Relaxed structures from a DFT study of these cases:
- an O vacancy with added 2 H near the interface of amorphous Al2O3 on amorphous InGaZn4O7
- an O vacancy near the interface of amorphous Al2O3 on amorphous InGaZn4O7

They can include metastable forms and reference structures, such as a clean host or a free molecule. Learned potentials proposed many of the starting structures, and made any amorphous part.

A periodic cell (Al52Ga11H2In11O154Zn44, charge +2), relaxed in r2SCAN:
274
Lattice="11 0 0 0 11 0 0 0 25.5228" pbc="T T T"
Al 3.595 1.384 0.074
Zn 3.566 4.421 0.073
O 5.525 3.924 0.172
O 8.545 7.753 0.172
Zn 0.545 1.36 0.279
Al 10.646 4.588 0.386
Zn 2.192 6.995 0.423
Zn 5.067 8.631 0.387
Ga 6.619 0.495 0.547
Zn 10.482 7.889 0.541
O 6.966 9.721 0.57
In 7.525 5.795 0.685
O 3.189 8.855 0.8
O 2.972 5.615 1.448
O 5.98 7.197 1.406
Zn 8.61 2.274 1.502
O 3.945 1.884 1.723
O 10.414 1.55 1.88
O 6.849 1.357 2.142
O 7.752 3.955 2.086
O 0.868 7.595 2.11
In 7.728 8.435 2.131
O 10.831 4.473 2.169
In 5.691 3.198 2.299
Zn 4.449 6.52 2.397
O 8.635 6.565 2.533
Zn 1.348 5.682 2.612
Zn 2.366 8.902 2.674
Zn 10.735 10.87 2.824
O 9.54 9.339 2.946
O 1.677 10.684 3.013
Ga 3.045 0.954 3.077
Zn 0.331 2.77 3.205
O 4.867 4.881 3.331
In 8.944 4.815 3.648
Zn 10.506 7.7 3.577
O 3.796 7.907 3.633
O 6.949 9.582 3.649
O 2.159 2.433 3.826
O 4.404 10.974 3.82
Zn 6.305 0.617 3.872
O 5.467 2.511 4.4
O 1.958 5.459 4.462
Zn 5.26 8.962 4.451
Ga 8.645 10.01 4.6
O 10.199 3.36 4.733
In 3.433 3.84 4.691
O 10.284 0.15 4.798
Zn 5.741 5.763 4.837
O 0.945 8.376 4.862
O 9.967 6.301 5.017
Zn 2.619 7.287 5.095
O 7.672 0.436 5.349
O 7.569 5.024 5.282
Zn 1.002 10.314 5.294
O 6.364 7.398 5.562
Zn 4.321 0.554 5.691
In 0.385 4.82 5.759
O 8.94 8.633 5.785
Zn 9.443 1.578 5.9
Ga 8.136 6.865 5.906
O 4.66 4.674 6.103
O 2.471 0.26 6.174
In 6.464 3.252 6.179
O 5.056 9.77 6.216
In 10.761 7.94 6.619
O 1.869 3.585 6.656
O 3.291 7.722 6.84
Zn 6.657 10.803 6.907
O 5.426 1.467 7.039
Zn 1.546 1.666 6.997
O 8.219 2.47 7.128
Zn 5.382 8.153 7.237
O 0.607 6.161 7.431
O 0.803 9.521 7.42
Zn 2.891 9.61 7.374
O 10.74 1.492 7.576
O 8.782 6.894 7.719
Zn 4.705 5.122 7.981
O 6.267 4.033 8.214
Zn 2.376 6.799 8.227
O 6.785 9.614 8.418
Zn 9.728 2.874 8.507
Ga 2.007 3.839 8.512
O 5.624 6.759 8.526
Zn 4.256 1.184 8.554
Zn 0.083 10.85 8.615
Zn 7.017 2.333 8.761
Zn 7.322 5.621 8.832
O 2.611 2.139 8.919
Zn 10.272 5.721 8.933
O 3.88 10.303 8.917
O 3.144 5.123 9.14
In 8.377 8.505 9.132
O 8.82 4.472 9.309
O 0.428 4.007 9.401
O 9.558 10.132 9.681
O 5.713 1.381 9.912
O 2.388 7.727 9.859
O 8.6 2.036 10.045
Zn 5.722 10.229 10.05
O 10.449 7.158 10.23
O 1.192 10.972 10.239
O 7.548 7.075 10.4
Zn 5.548 7.297 10.373
In 2.87 9.615 10.67
Ga 8.593 0.369 10.788
In 2.169 1.697 10.973
Ga 1.088 7.271 11.038
Ga 8.462 3.675 11.06
Zn 3.49 5.122 11.17
O 4.787 8.851 11.238
O 6.638 3.882 11.307
Zn 0.458 4.389 11.343
O 7.205 10.365 11.325
Ga 5.455 2.449 11.361
Zn 10.826 9.999 11.382
O 3.77 3.207 11.624
Zn 9.003 6.946 11.691
O 3.483 0.316 11.825
O 9.657 4.92 11.789
O 4.949 6.141 11.917
O 1.72 5.782 12.042
O 1.198 8.809 12.043
O 9.784 0.402 12.189
O 0.761 2.662 12.165
Zn 6.484 5.287 12.691
O 9.39 8.611 12.687
O 8.474 2.643 12.86
Zn 4.723 7.837 12.939
Zn 7.774 9.614 12.987
O 5.667 1.577 13.095
Ga 10.2 1.978 13.1
Al 4.132 0.542 13.417
O 8.036 6.193 13.495
Zn 9.715 5.274 13.72
Zn 0.021 8.587 13.677
Zn 4.254 3.314 13.836
O 3.025 7.544 13.881
Al 2.013 6.092 13.966
Ga 7.104 2.42 14.053
Zn 1.583 2.692 14.142
O 6.331 8.296 14.077
O 2.726 4.471 14.243
O 0.242 6.664 14.25
O 3.224 1.691 14.303
O 6.147 4.049 14.256
O 4.224 9.986 14.335
O 0.2 1.267 14.422
O 10.533 3.729 14.368
O 7.213 10.582 14.626
Al 7.617 7.278 14.813
O 1.231 9.626 14.837
Al 2.85 8.933 14.935
Al 5.784 9.689 15.193
Al 0.374 0.006 15.543
O 7.768 1.901 15.733
O 8.922 7.882 15.832
Al 8.165 0.209 15.92
Al 5.866 4.708 15.963
O 1.885 6.061 16.034
O 6.83 6.292 16.028
O 9.728 10.433 15.955
O 4.573 3.28 16.128
Al 10.734 3.767 16.081
Al 2.996 4.468 16.131
O 4.39 5.74 16.055
Al 0.24 6.689 16.067
O 1.482 3.307 16.244
O 5.285 0.184 16.532
O 10.112 5.424 16.577
O 3.134 8.453 16.605
O 6.185 8.848 16.757
Al 9.682 8.964 16.947
Al 4.771 1.808 17.044
O 7.326 4.133 17.012
O 0.886 0.566 17.054
O 0.272 8.179 17.068
O 9.794 2.904 17.236
Al 3.445 6.568 17.371
Al 1.578 2.043 17.486
Al 7.9 2.499 17.513
Al 8.573 5.293 17.528
Al 6.413 7.236 17.487
O 7.726 0.026 17.677
Al 1.851 8.668 17.825
Al 6.097 10.284 17.824
O 3.239 1.564 17.92
O 3.101 4.775 17.935
O 6.077 2.246 18.234
O 7.731 6.571 18.447
O 4.983 6.846 18.453
O 2.361 7.224 18.64
O 9.43 9.445 18.665
O 1.056 2.967 18.891
O 2.068 10.044 18.86
O 8.75 1.904 19.088
Al 10.167 3.086 19.098
O 9.139 4.583 19.115
H 4.733 0.014 19.186
Al 3.134 0.379 19.223
Al 8.97 0.162 19.252
O 6.114 9.214 19.314
Al 2.456 4.209 19.438
Al 5.628 3.153 19.682
H 6.912 9.477 19.83
O 6.357 4.766 19.992
Al 5.137 6.058 20.044
Al 9.956 8.496 20.048
O 3.847 3.137 20.079
O 1.106 5.289 20.087
Al 8.111 5.623 20.131
O 0.668 8.375 20.194
O 10.623 0.25 20.287
Al 1.975 6.957 20.347
O 9.164 7.048 20.422
Al 1.12 10.108 20.488
O 3.544 5.657 20.636
O 7.745 10.822 20.596
Al 4.929 8.759 20.676
O 2.358 0.44 20.812
O 10.528 3.025 20.927
O 3.229 8.434 21.015
O 5.805 2.147 21.114
O 5.806 7.286 21.169
Al 6.281 0.525 21.302
Al 0.571 4.34 21.443
O 9.501 9.176 21.635
Al 10.752 1.448 21.682
O 5.222 10.17 21.652
Al 4.084 2.709 21.854
O 8.355 5.545 22.01
O 2.215 3.741 22.061
O 1.804 6.654 22.156
Al 8.982 7.306 22.183
Al 8.507 10.494 22.27
O 0.901 10.077 22.402
Al 3.273 5.375 22.526
Al 2.298 0.348 22.621
O 9.252 1.15 22.553
O 3.904 1.192 22.788
O 4.69 4.125 22.805
Al 2.904 8.087 22.788
O 6.872 0.403 23.004
O 1.04 1.65 22.955
O 10.781 4.788 22.974
O 7.598 7.97 23.009
Al 5.942 7.252 23.101
O 4.181 6.876 23.155
O 10.4 7.472 23.264
O 7.547 3.383 23.409
Al 8.939 4.605 23.354
Al 10.626 9.269 23.459
O 3.2 9.868 23.513
Al 4.943 10.572 23.459
Al 7.97 1.699 23.64
Al 0.791 6.351 23.689
Al 1.62 3.295 23.824
O 8.971 9.948 23.919
Al 6.018 4.233 23.994
O 2.253 5.11 24.091
O 5.701 8.92 24.066
O 6.515 5.9 24.183
O 1.889 7.881 24.254
Al 7.695 8.89 24.578
O 3.014 2.774 24.782
O 5.028 0.45 25.093
O 0.374 3.173 25.146
O 9.049 4.746 25.132
Al 2.084 9.586 25.073
O 0.268 9.525 25.157
O 8.031 1.447 25.337
O 0.309 6.149 25.449
O 2.151 0.351 25.498

A periodic cell (Al52Ga11H2In11O154Zn44), relaxed in r2SCAN:
274
Lattice="11 0 0 0 11 0 0 0 25.5228" pbc="T T T"
Al 3.618 1.347 0.042
Zn 3.57 4.401 0.058
Zn 0.555 1.328 0.224
O 5.529 3.925 0.183
O 8.553 7.755 0.179
Zn 5.08 8.633 0.329
Al 10.678 4.569 0.362
Zn 2.253 6.969 0.377
Ga 6.613 0.487 0.516
Zn 10.507 7.886 0.481
O 6.963 9.712 0.567
In 7.537 5.807 0.659
O 3.207 8.843 0.781
Zn 8.608 2.276 1.435
O 5.987 7.202 1.403
O 2.987 5.604 1.452
O 3.969 1.849 1.702
O 10.418 1.544 1.844
O 6.858 1.346 2.123
O 7.762 3.954 2.075
O 0.868 7.6 2.109
In 7.729 8.441 2.118
O 10.848 4.464 2.153
In 5.701 3.191 2.281
Zn 4.462 6.521 2.387
Zn 1.349 5.697 2.588
O 8.649 6.577 2.553
Zn 2.369 8.895 2.629
Zn 10.729 10.877 2.802
O 9.535 9.351 2.951
O 1.678 10.674 3.036
Ga 3.053 0.947 3.056
Zn 0.33 2.767 3.176
O 4.872 4.877 3.328
In 8.942 4.81 3.638
Zn 10.491 7.69 3.554
O 3.795 7.907 3.628
O 6.949 9.577 3.652
O 2.167 2.433 3.797
O 4.403 10.977 3.829
Zn 6.309 0.616 3.857
O 5.483 2.509 4.391
Zn 5.259 8.957 4.449
O 1.952 5.464 4.452
Ga 8.646 10.013 4.598
O 10.203 3.36 4.717
In 3.427 3.844 4.675
O 10.285 0.159 4.791
Zn 5.74 5.756 4.836
O 0.928 8.375 4.863
O 9.956 6.301 5.027
Zn 2.608 7.3 5.084
Zn 1.019 10.32 5.242
O 7.566 5.016 5.279
O 7.672 0.437 5.352
O 6.356 7.387 5.575
Zn 4.313 0.541 5.702
In 0.381 4.825 5.753
O 8.928 8.637 5.792
Zn 9.443 1.578 5.908
Ga 8.133 6.862 5.912
O 4.652 4.666 6.101
O 2.459 0.253 6.176
In 6.459 3.246 6.178
O 5.068 9.766 6.213
In 10.754 7.953 6.617
O 1.852 3.586 6.651
O 3.278 7.731 6.837
Zn 6.658 10.8 6.913
O 5.418 1.465 7.046
Zn 1.541 1.658 7.019
O 8.213 2.474 7.134
Zn 5.374 8.159 7.252
O 0.592 6.17 7.426
O 0.789 9.523 7.438
Zn 2.853 9.609 7.402
O 10.725 1.496 7.584
O 8.759 6.896 7.732
Zn 4.694 5.124 7.983
O 6.261 4.043 8.211
Zn 2.365 6.797 8.225
O 6.773 9.609 8.425
Zn 9.717 2.88 8.528
Ga 1.996 3.84 8.515
O 5.609 6.762 8.544
Zn 4.253 1.192 8.577
Zn 0.072 10.856 8.631
Zn 7.001 2.345 8.776
Zn 7.31 5.631 8.85
O 2.577 2.121 8.881
Zn 10.256 5.733 8.937
O 3.868 10.306 8.927
O 3.128 5.132 9.129
In 8.366 8.508 9.167
O 8.803 4.481 9.334
O 0.408 4.02 9.393
O 9.537 10.15 9.674
O 2.363 7.747 9.843
O 5.704 1.396 9.935
O 8.569 2.052 10.053
Zn 5.706 10.229 10.066
O 10.435 7.162 10.238
O 1.18 10.977 10.252
O 7.54 7.076 10.43
Zn 5.535 7.283 10.403
In 2.858 9.616 10.693
Ga 8.567 0.379 10.793
In 2.16 1.703 10.976
Ga 1.08 7.277 11.042
Ga 8.431 3.693 11.089
Zn 3.477 5.115 11.223
O 6.608 3.915 11.344
O 4.777 8.847 11.254
O 7.199 10.343 11.324
Ga 5.415 2.485 11.381
Zn 0.423 4.422 11.351
Zn 10.796 9.999 11.406
O 3.711 3.192 11.489
Zn 8.991 6.952 11.744
O 3.489 0.314 11.832
O 9.618 4.951 11.826
O 4.946 6.147 11.949
O 1.716 5.787 12.03
O 1.201 8.821 12.037
O 0.735 2.689 12.132
O 9.771 0.437 12.166
O 9.415 8.658 12.64
Zn 6.47 5.307 12.773
O 8.469 2.671 12.859
Zn 4.761 7.854 12.987
Zn 7.758 9.592 13.011
O 5.644 1.638 13.12
Ga 10.199 2 13.094
Al 4.135 0.54 13.427
O 8.005 6.223 13.607
Zn 0.029 8.592 13.686
Zn 9.667 5.252 13.78
O 3.035 7.539 13.881
Al 2.008 6.084 14.006
Ga 7.123 2.448 14.087
Zn 1.583 2.708 14.139
Zn 4.316 3.266 14.092
O 6.361 8.343 14.114
O 2.743 4.447 14.219
O 0.211 6.663 14.177
O 0.242 1.228 14.337
O 3.202 1.67 14.301
O 6.174 4.082 14.346
O 10.548 3.708 14.389
O 4.264 10.009 14.382
O 7.244 10.672 14.586
O 1.275 9.613 14.833
Al 7.582 7.309 14.968
Al 2.893 8.919 14.956
Al 5.845 9.788 15.275
Al 0.42 0.012 15.508
O 7.848 1.934 15.716
O 9.077 7.803 15.808
Al 8.23 0.237 15.903
O 9.773 10.401 15.898
O 4.353 5.716 16.041
O 1.796 6.021 15.952
Al 0.138 6.695 16
Al 10.765 3.745 16.115
Al 2.952 4.488 16.15
Al 5.902 4.787 16.072
O 4.561 3.244 16.187
O 6.814 6.389 16.236
O 1.519 3.285 16.271
O 5.396 0.168 16.628
O 10.091 5.387 16.561
O 3.173 8.421 16.617
O 6.516 8.946 16.7
Al 9.73 8.964 16.947
O 0.941 0.639 16.971
O 7.395 4.143 16.991
O 0.294 8.139 17.041
Al 4.836 1.782 17.137
O 9.856 2.846 17.26
Al 3.529 6.543 17.438
Al 1.68 2.034 17.548
Al 7.965 2.496 17.537
Al 8.555 5.352 17.537
O 7.887 0.145 17.667
Al 6.479 7.512 17.815
Al 1.839 8.608 17.8
O 3.074 4.775 17.945
O 3.324 1.413 18.023
Al 6.288 10.298 17.993
O 6.15 2.366 18.215
O 7.807 6.599 18.55
O 5.02 6.706 18.473
O 2.395 7.215 18.651
O 9.498 9.443 18.659
O 1.74 10.027 18.774
O 1.12 2.958 18.936
Al 10.21 3.099 19.115
O 9.185 4.593 19.098
O 6.195 8.902 19.103
H 4.2 9.917 19.078
Al 3.099 0.056 19.152
O 8.786 1.952 19.155
Al 9.03 0.192 19.258
H 5.784 0.338 19.306
Al 2.515 4.227 19.503
Al 5.726 3.156 19.716
O 3.941 3.154 20.098
O 6.429 4.761 20.052
O 1.123 5.307 20.082
Al 5.173 6.02 20.102
Al 9.945 8.479 20.064
Al 8.168 5.616 20.152
O 10.645 0.28 20.318
O 0.656 8.329 20.273
Al 1.99 6.977 20.363
Al 4.973 8.776 20.442
O 9.272 6.991 20.485
Al 1.056 10.082 20.497
O 3.562 5.607 20.645
O 7.897 10.827 20.596
O 2.418 0.287 20.766
Al 6.296 0.426 20.948
O 10.541 3.056 20.955
O 3.268 8.351 20.992
O 5.909 2.126 21.139
O 5.801 7.279 21.174
Al 0.576 4.385 21.447
O 5.248 10.128 21.537
Al 10.745 1.471 21.701
O 9.536 9.16 21.678
Al 4.24 2.652 21.829
O 8.366 5.527 22.039
O 2.194 3.773 22.057
O 1.825 6.616 22.171
Al 9.023 7.28 22.215
Al 8.491 10.497 22.254
O 0.911 10.072 22.418
Al 3.28 5.343 22.524
Al 2.341 0.305 22.558
O 9.268 1.159 22.596
O 3.93 1.169 22.747
O 4.706 4.092 22.818
Al 2.968 8.068 22.754
O 6.851 0.354 22.92
O 1.09 1.627 22.924
O 10.787 4.804 22.993
Al 5.955 7.256 23.048
O 7.632 7.93 23.022
O 4.202 6.831 23.176
O 10.421 7.468 23.318
Al 5.036 10.597 23.323
O 7.54 3.383 23.421
Al 8.954 4.574 23.359
Al 10.614 9.278 23.427
O 3.248 9.855 23.476
Al 7.898 1.672 23.574
Al 0.816 6.346 23.689
Al 1.654 3.263 23.788
O 8.963 9.95 23.925
Al 6.029 4.24 24
O 5.735 8.917 24.03
O 2.279 5.089 24.116
O 6.518 5.905 24.196
O 1.931 7.873 24.236
Al 7.692 8.883 24.556
O 3.031 2.745 24.774
O 5.05 0.439 25.038
Al 2.113 9.573 25.018
O 0.396 3.151 25.119
O 9.069 4.729 25.142
O 0.29 9.524 25.135
O 7.996 1.451 25.291
O 2.172 0.321 25.512
O 0.345 6.138 25.459

A periodic cell (Al52Ga11H2In11O154Zn44, charge +2), relaxed in r2SCAN:
274
Lattice="11 0 0 0 11 0 0 0 25.5228" pbc="T T T"
Zn 0.526 1.436 0.086
Al 3.589 1.398 0.132
Zn 2.409 6.87 0.142
Zn 5.094 8.615 0.11
O 5.668 4.05 0.214
Zn 3.669 4.387 0.19
O 2.164 0.372 0.253
O 8.79 7.859 0.335
O 6.9 9.637 0.28
Ga 6.602 0.444 0.389
Al 10.626 4.749 0.457
In 7.362 5.677 0.702
Zn 10.676 7.96 0.735
O 3.221 8.793 0.725
O 5.912 7.261 1.248
Zn 8.63 2.142 1.381
O 3.014 5.662 1.465
O 10.445 1.516 1.801
O 4.038 1.904 1.758
O 6.865 1.196 2.038
O 7.843 3.765 2.105
In 7.691 8.384 2.086
In 5.803 3.118 2.307
O 10.795 4.616 2.252
O 0.905 7.651 2.273
Zn 4.513 6.548 2.377
Zn 1.401 5.755 2.593
O 8.163 6.408 2.574
Zn 2.485 8.886 2.591
Zn 10.735 10.85 2.725
O 9.56 9.286 2.937
Ga 3.059 0.955 3.046
Zn 0.31 2.792 3.113
O 1.704 10.633 3.066
O 4.94 4.863 3.263
In 8.94 4.773 3.624
O 3.843 7.899 3.646
O 6.971 9.568 3.587
Zn 10.612 7.788 3.739
Zn 6.303 0.575 3.827
O 2.154 2.432 3.781
O 4.384 10.971 3.845
O 5.553 2.481 4.367
Zn 5.338 8.904 4.445
O 2.003 5.466 4.459
In 3.474 3.841 4.59
Ga 8.676 9.999 4.561
O 10.315 0.142 4.741
O 10.229 3.319 4.727
Zn 5.832 5.706 4.772
O 9.961 6.297 4.944
O 0.991 8.403 5.044
Zn 2.66 7.29 5.099
Zn 1.107 10.361 5.052
O 7.697 0.413 5.31
O 7.62 4.965 5.325
O 6.402 7.349 5.536
Zn 4.294 0.432 5.732
In 0.405 4.813 5.705
O 8.976 8.629 5.768
Zn 9.455 1.565 5.855
Ga 8.182 6.841 5.868
O 4.682 4.642 6.039
O 2.428 0.154 6.234
In 6.477 3.205 6.166
O 5.175 9.729 6.195
O 1.841 3.533 6.647
In 10.759 7.983 6.727
Zn 1.507 1.627 6.941
O 3.31 7.718 6.86
Zn 6.713 10.799 6.904
O 5.405 1.428 7.022
O 8.209 2.388 7.141
Zn 5.355 8.105 7.196
O 0.602 6.124 7.404
Zn 2.764 9.548 7.473
O 10.728 1.432 7.589
O 8.803 6.895 7.703
O 0.805 9.336 7.816
Zn 4.7 5.095 7.908
O 6.255 4.001 8.196
Zn 2.361 6.764 8.208
Zn 4.238 1.155 8.537
Zn 9.702 2.824 8.495
Ga 1.988 3.78 8.49
O 5.613 6.732 8.501
O 6.842 9.681 8.479
Zn 0.057 10.858 8.697
Zn 6.999 2.299 8.764
Zn 7.303 5.597 8.805
Zn 10.257 5.671 8.877
O 3.874 10.274 8.926
O 2.604 2.105 8.958
O 3.14 5.074 9.085
In 8.399 8.496 9.128
O 8.8 4.445 9.293
O 0.418 3.973 9.399
O 9.539 10.124 9.795
O 5.68 1.382 9.918
O 2.466 7.654 9.878
O 8.602 2.014 10.068
Zn 5.735 10.244 10.073
O 10.414 7.12 10.176
Zn 5.516 7.305 10.333
O 1.187 10.974 10.327
O 7.517 7.065 10.373
In 2.859 9.595 10.668
Ga 8.58 0.374 10.873
Ga 1.058 7.255 10.939
In 2.19 1.686 11.016
Ga 8.449 3.661 11.049
Zn 3.501 5.103 11.068
O 4.786 8.846 11.247
O 6.621 3.879 11.286
Zn 0.441 4.334 11.325
Ga 5.441 2.443 11.371
Zn 10.828 10.005 11.45
O 7.132 10.476 11.444
Zn 8.973 6.902 11.643
O 3.757 3.211 11.656
O 9.658 4.903 11.779
O 3.497 0.277 11.86
O 4.899 6.143 11.896
O 1.71 5.772 11.98
O 1.161 8.726 12.029
O 0.749 2.633 12.22
O 9.767 0.376 12.302
Zn 6.453 5.299 12.642
O 9.314 8.559 12.669
O 8.435 2.625 12.844
Zn 4.677 7.827 12.92
Zn 7.75 9.628 13.024
O 5.631 1.614 13.134
Ga 10.162 1.988 13.174
Al 4.143 0.532 13.447
O 8.027 6.161 13.461
Zn 10.922 8.449 13.649
Zn 9.707 5.275 13.713
Al 2.026 6.104 13.782
Zn 4.227 3.3 13.865
O 3.032 7.552 13.993
O 6.314 8.245 14.046
Ga 7.075 2.487 14.057
Zn 1.553 2.688 14.144
O 6.133 4.116 14.225
O 3.164 1.653 14.3
O 2.672 4.519 14.258
O 0.339 6.589 14.333
O 10.436 3.704 14.363
O 4.223 9.991 14.428
O 0.125 1.316 14.578
O 1.108 9.596 14.675
O 7.143 10.543 14.731
Al 7.625 7.246 14.769
Al 2.741 9.001 14.947
Al 5.796 9.523 15.205
Al 0.342 10.922 15.507
O 7.674 1.921 15.729
O 8.933 7.924 15.706
Al 5.875 4.749 15.945
Al 8.121 0.243 15.969
O 4.588 3.27 16.017
O 6.77 6.366 16.001
Al 10.643 3.726 16.076
Al 2.956 4.46 16.102
O 4.364 5.709 16.126
O 9.719 10.494 16.074
O 1.404 3.289 16.203
Al 0.338 6.642 16.166
O 1.968 6.099 16.351
O 10.125 5.407 16.578
O 2.818 9.152 16.716
O 4.872 0.141 16.92
O 1.291 0.31 16.945
O 7.398 4.217 16.924
O 6.145 8.893 16.851
Al 9.626 8.922 16.932
O 0.23 8.148 17.134
Al 4.744 1.979 17.176
O 9.779 2.788 17.231
Al 1.494 2.006 17.426
Al 3.083 10.839 17.43
Al 7.847 2.576 17.525
Al 6.386 7.23 17.508
Al 8.603 5.349 17.565
Al 3.467 6.248 17.621
O 7.58 0.141 17.666
O 3.158 1.635 17.807
O 3.12 4.51 17.938
Al 6.032 10.31 18.076
O 6.052 2.502 18.221
Al 1.691 8.674 18.197
O 7.79 6.67 18.433
O 5.055 6.583 18.467
O 9.174 9.438 18.563
O 0.919 2.812 18.831
O 2.513 7.248 18.773
O 2.813 10.054 19.03
O 8.587 2.009 19.121
O 9.158 4.612 19.103
Al 8.765 0.225 19.231
Al 10.096 3.068 19.191
H 5.537 0.404 19.309
Al 2.365 3.834 19.344
O 5.493 9.044 19.332
O 0.601 8.941 19.677
Al 5.657 3.224 19.787
Al 9.874 8.561 19.903
O 1.335 5.127 19.968
H 6.04 8.557 20.017
O 3.85 3.174 20.115
O 6.488 4.774 20.067
O 10.34 0.39 20.163
Al 8.191 5.669 20.199
Al 5.328 6.125 20.18
Al 3.972 9.47 20.253
O 9.442 6.981 20.398
Al 2.301 6.686 20.476
O 7.642 10.783 20.538
Al 0.802 10.459 20.582
O 3.768 5.722 20.821
Al 6.112 0.498 20.986
O 1.618 0.951 21.043
O 10.606 3.19 20.983
O 5.798 2.196 21.196
O 6.194 7.26 21.167
O 3.042 8.34 21.222
Al 0.703 4.553 21.535
O 9.366 9.154 21.486
O 4.79 10.421 21.468
Al 10.822 1.579 21.7
Al 4.025 2.747 21.871
O 8.434 5.66 22.06
O 1.571 6.243 22.062
Al 8.984 7.428 22.148
O 2.251 3.698 22.208
Al 8.461 10.534 22.166
O 9.194 1.212 22.424
O 0.693 10.184 22.388
Al 3.323 5.319 22.633
Al 2.084 0.53 22.72
O 3.73 1.298 22.802
O 6.757 0.353 22.864
O 4.707 4.083 22.882
Al 6.004 7.291 22.986
Al 3.385 8.319 23.011
O 10.8 4.763 23.118
O 4.245 6.755 23.159
O 7.619 8.096 23.179
O 10.4 7.56 23.261
Al 4.803 10.792 23.294
O 0.852 1.722 23.383
O 7.582 3.452 23.393
Al 8.971 4.675 23.406
Al 7.861 1.716 23.46
Al 10.712 9.306 23.547
O 2.985 10.129 23.566
Al 0.775 6.421 23.675
O 5.113 8.929 23.66
O 9.113 10.056 23.844
Al 1.597 3.413 23.976
Al 6.07 4.292 23.962
O 6.574 5.953 24.14
O 1.98 7.918 24.075
O 2.325 5.184 24.207
Al 8.082 8.91 24.658
O 3.018 2.815 24.894
O 4.98 0.488 25.023
Al 2.115 9.674 25.129
O 7.97 1.431 25.178
O 9.038 4.859 25.191
O 0.345 9.538 25.217
O 0.46 3.358 25.38
O 0.383 6.268 25.478
